Relaxed structures: P63/mmc Ti2AlC(0001) on Fddd TiSi2(001)

7 cells of Ti2AlC(0001) on 3 of TiSi2(001), with [1-540] along [010]; the film is strained by +2.5% and +1.9% in the plane and −1.0% along its normal. The learned potential PET-MAD placed the film on the substrate, for up to three pairs of terminations. DFT then relaxed up to 6 Å on each side of the interface, with the rest of the substrate held and the rest of the film rigid, and the same atoms of each slab alone.

The interface (14 Al, 14 C, 36 Si and 46 Ti atoms), relaxed in r2SCAN+rVV10:
110
Lattice="7.1139 4.1312 0 -7.1555 4.1312 0 0 0 38.4" pbc="T T F"
Si -2.375 1.488 7.177
Si 2.381 1.488 7.177
Si -0.024 2.642 7.179
Ti -2.403 4.13 7.154
Ti 2.353 4.13 7.154
Ti 7.11 4.13 7.154
Si -0.018 5.619 7.177
Si -2.423 6.773 7.179
Si 2.333 6.773 7.179
Si 0.021 1.376 9.285
Si -2.422 2.752 9.284
Si 2.334 2.752 9.284
Ti -4.778 4.131 9.258
Ti -0.022 4.131 9.258
Ti 4.735 4.131 9.258
Si -2.378 5.507 9.285
Si 2.378 5.507 9.285
Si -0.065 6.883 9.284
Ti -1.2 2.065 11.393
Ti 3.556 2.065 11.393
Si -3.562 3.47 11.39
Si 1.195 3.47 11.39
Si 5.951 3.47 11.39
Si -5.997 4.792 11.39
Si -1.241 4.792 11.39
Si 3.515 4.792 11.39
Ti 1.157 6.197 11.393
Ti -3.582 2.07 13.507
Ti 1.163 2.062 13.504
Si -5.939 3.453 13.495
Si -1.167 3.46 13.535
Si 3.563 3.467 13.544
Si -3.618 4.798 13.525
Si 1.158 4.779 13.522
Si 5.852 4.81 13.493
Ti -1.226 6.191 13.477
Ti -0.016 0.045 15.564
Si 2.412 1.439 15.646
Si -0.019 5.498 15.571
Si -2.426 6.798 15.623
Si -2.384 1.414 15.704
Si -0.04 2.696 15.697
Ti -2.394 4.114 15.684
Si 2.311 6.891 15.656
Ti 2.36 4.152 15.761
Si -0.059 6.874 17.521
Ti 4.68 3.973 17.701
Ti -4.834 4.23 17.709
Ti 0.14 4.156 17.711
Si -0.157 1.156 17.91
Si -2.201 5.329 17.939
Si 2.357 2.72 18.003
Si -2.379 2.768 17.978
Si 2.28 5.801 17.992
Ti 0.062 6.805 20.012
Ti 1.11 1.575 20.106
Ti -3.993 3.231 20.129
Ti -1.037 3.881 20.149
Ti 2.094 4.411 20.144
Ti 5.162 5.132 20.099
Ti -3.107 6.261 20.1
C 5.49 3.294 21.191
C -5.724 3.872 21.218
C 0.373 5.05 21.239
C -0.618 2.117 21.269
C 2.424 2.695 21.325
C -2.692 4.475 21.283
C 3.44 5.631 21.287
Ti -0.267 0.322 22.344
Ti -2.329 2.698 22.408
Ti 0.713 3.299 22.401
Ti 3.811 3.876 22.388
Ti -4.389 5.037 22.392
Ti -1.327 5.678 22.356
Ti 1.713 6.237 22.366
Al 1.08 1.528 24.64
Al -4.025 3.298 24.64
Al -0.97 3.888 24.64
Al 2.085 4.478 24.64
Al 5.139 5.068 24.64
Al -3.02 6.249 24.64
Al 0.034 6.839 24.64
Ti -0.273 0.349 26.862
Ti -2.324 2.709 26.862
Ti 0.731 3.3 26.862
Ti 3.786 3.89 26.862
Ti -4.374 5.07 26.862
Ti -1.319 5.66 26.862
Ti 1.735 6.25 26.862
C -0.622 2.119 27.994
C 2.432 2.71 27.994
C 5.487 3.3 27.994
C -5.728 3.89 27.994
C -2.673 4.48 27.994
C 0.382 5.07 27.994
C 3.437 5.66 27.994
Ti 1.08 1.528 29.138
Ti -4.026 3.299 29.138
Ti -0.971 3.889 29.138
Ti 2.084 4.479 29.138
Ti 5.139 5.069 29.138
Ti -3.021 6.25 29.138
Ti 0.034 6.84 29.138
Al -0.269 0.351 31.346
Al -2.319 2.711 31.346
Al 0.736 3.302 31.346
Al 3.79 3.892 31.346
Al -4.369 5.072 31.346
Al -1.315 5.662 31.346
Al 1.74 6.252 31.346

The strained slab of P63/mmc Ti2AlC(0001) alone (14 Al, 14 C and 28 Ti atoms), relaxed in r2SCAN+rVV10:
56
Lattice="7.1139 4.1312 0 -7.1555 4.1312 0 0 0 25.6" pbc="T T F"
Ti 1.058 1.501 7.189
Ti -4.047 3.271 7.189
Ti -0.992 3.861 7.189
Ti 2.063 4.452 7.189
Ti 5.117 5.042 7.189
Ti -3.043 6.222 7.189
Ti 0.012 6.812 7.189
C -0.642 2.094 8.269
C 2.413 2.684 8.269
C 5.467 3.274 8.269
C -5.747 3.864 8.269
C -2.692 4.454 8.269
C 0.362 5.044 8.269
C 3.417 5.635 8.269
Ti -0.292 0.324 9.434
Ti -2.343 2.684 9.434
Ti 0.712 3.275 9.434
Ti 3.767 3.865 9.434
Ti -4.393 5.045 9.434
Ti -1.338 5.635 9.434
Ti 1.716 6.225 9.434
Al 1.063 1.515 11.68
Al -4.042 3.285 11.68
Al -0.987 3.876 11.68
Al 2.068 4.466 11.68
Al 5.123 5.056 11.68
Al -3.037 6.236 11.68
Al 0.017 6.826 11.68
Ti -0.29 0.336 13.903
Ti -2.341 2.697 13.903
Ti 0.714 3.287 13.903
Ti 3.769 3.877 13.903
Ti -4.391 5.057 13.903
Ti -1.336 5.648 13.903
Ti 1.718 6.238 13.903
C -0.639 2.107 15.035
C 2.416 2.697 15.035
C 5.47 3.287 15.035
C -5.744 3.877 15.035
C -2.69 4.468 15.035
C 0.365 5.058 15.035
C 3.42 5.648 15.035
Ti 1.063 1.516 16.178
Ti -4.043 3.286 16.178
Ti -0.988 3.877 16.178
Ti 2.067 4.467 16.178
Ti 5.122 5.057 16.178
Ti -3.038 6.237 16.178
Ti 0.017 6.827 16.178
Al -0.286 0.338 18.387
Al -2.336 2.699 18.387
Al 0.719 3.289 18.387
Al 3.774 3.879 18.387
Al -4.386 5.059 18.387
Al -1.332 5.65 18.387
Al 1.723 6.24 18.387
